Relaxed surfaces of Co3FeS8 (R-3)

Miller indices refer to the conventional cell with roughly a = 7.8 Å, c = 9.5 Å. A slab's termination, or an adsorbate's site, needn't be the most stable one. Unless it was free, the lattice is the bulk crystal's, which may come from another functional.

A (10-11) slab (6 Co, 2 Fe and 16 S atoms, net moment 6 μB), relaxed in RPBE with the first 12 atoms held:
24
Lattice="5.5333 0 0 -0.0019 5.5333 0 0 0 23.7126" pbc="T T F"
S 3.467 3.424 5.793
S 0.706 4.898 5.786
Co 5.521 2.833 6.529
Co 2.758 5.485 6.534
S 4.928 0.629 6.936
S 2.169 2.161 6.995
S 4.877 3.381 8.622
S 2.146 4.88 8.627
Co 5.532 0.001 9.241
Fe 2.765 2.768 9.241
S 3.384 0.655 9.855
S 0.652 2.154 9.859
S 3.371 3.386 11.341
S 0.614 4.911 11.386
Co 2.748 0.003 11.993
Co 5.527 2.764 11.996
S 4.897 0.62 12.601
S 2.13 2.128 12.674
S 4.855 3.374 14.298
S 2.113 4.857 14.3
Co 5.483 0.037 14.702
Fe 2.705 2.685 14.673
S 3.438 0.666 15.411
S 0.692 2.088 15.418

A (10-11) slab with O added as an adsorbate (12 Co, 4 Fe, 1 O and 32 S atoms, net moment 11.9 μB), relaxed in RPBE with the first 24 atoms held:
49
Lattice="5.5314 5.5333 0 -5.5351 5.5333 0 0 0 23.7126" pbc="T T F"
S -2.067 3.424 5.793
S -4.827 4.898 5.786
S 0.706 4.898 5.786
S -2.069 8.957 5.793
Co -0.012 2.833 6.529
Co -2.775 5.485 6.534
Co 2.758 5.485 6.534
Co -0.014 8.367 6.529
S -0.605 0.629 6.936
S -0.607 6.162 6.936
S -3.366 7.694 6.995
S 2.167 7.694 6.995
S -0.656 3.381 8.622
S -3.388 4.88 8.627
S 2.146 4.88 8.627
S -0.658 8.915 8.622
Co -0.001 0.001 9.241
Fe -2.769 2.768 9.241
Fe 2.765 2.768 9.241
Co -0.003 5.534 9.241
S 0.652 2.154 9.859
S -2.151 6.189 9.855
S 3.382 6.189 9.855
S 0.65 7.687 9.859
S -2.162 3.387 11.341
S 3.372 3.383 11.334
S -4.915 4.913 11.389
S 0.614 4.908 11.387
Co -0.005 2.762 11.994
Co -2.784 5.532 11.997
Co 2.745 5.534 11.991
Co -0.002 8.292 12.025
S -0.633 6.151 12.606
S 4.898 6.156 12.594
S -3.401 7.659 12.668
S 2.122 7.654 12.676
S -0.663 3.364 14.298
S -3.413 4.847 14.318
S 2.116 4.854 14.297
S -0.713 8.941 14.253
Co -0.043 5.564 14.707
Co 5.484 5.566 14.693
Fe -2.82 8.219 14.658
Fe 2.716 8.208 14.675
S 0.703 2.078 15.413
S -2.082 6.205 15.42
S 3.451 6.192 15.405
S 0.749 7.552 15.39
O 0.579 7.784 16.861

A (10-11) slab with O added as an adsorbate (12 Co, 4 Fe, 1 O and 32 S atoms, net moment 11.9 μB), relaxed in RPBE with the first 24 atoms held:
49
Lattice="5.5314 5.5333 0 -5.5351 5.5333 0 0 0 23.7126" pbc="T T F"
S 0.715 2.093 5.793
S -2.077 6.208 5.796
S 3.456 6.208 5.796
S 0.713 7.626 5.793
Co -0.028 0.041 6.501
Co -0.029 5.575 6.501
Fe -2.809 8.227 6.538
Fe 2.724 8.227 6.538
S -0.659 3.379 6.909
S -3.399 4.864 6.909
S 2.134 4.864 6.909
S -0.661 8.912 6.909
S -0.618 0.618 8.59
S 2.15 2.15 8.551
S -0.62 6.151 8.59
S 2.148 7.683 8.551
Co -0.003 2.768 9.205
Co -2.77 5.535 9.205
Co 2.763 5.535 9.205
Co -0.005 8.302 9.205
S -4.921 4.919 9.821
S 0.612 4.919 9.821
S -2.155 3.387 9.859
S 3.378 3.387 9.859
S -2.146 6.191 11.345
S 0.656 2.153 11.353
S 3.388 6.192 11.355
S 0.657 7.689 11.353
Co 0.004 0.007 11.97
Fe -2.762 2.774 11.961
Fe 2.77 2.773 11.956
Co 0.002 5.539 11.993
S -0.65 3.397 12.567
S -3.384 4.88 12.555
S 2.146 4.873 12.566
S -0.651 8.936 12.555
S -0.588 0.624 14.249
S -0.642 6.213 14.218
S -3.355 7.696 14.204
S 2.175 7.697 14.22
Co -0.006 2.835 14.673
Co -2.764 5.494 14.655
Co 2.771 5.48 14.666
Co -0.007 8.375 14.66
S -2.056 3.436 15.419
S 0.775 4.82 15.385
S -4.811 4.895 15.4
S -2.046 8.953 15.412
O 0.577 5.053 16.851
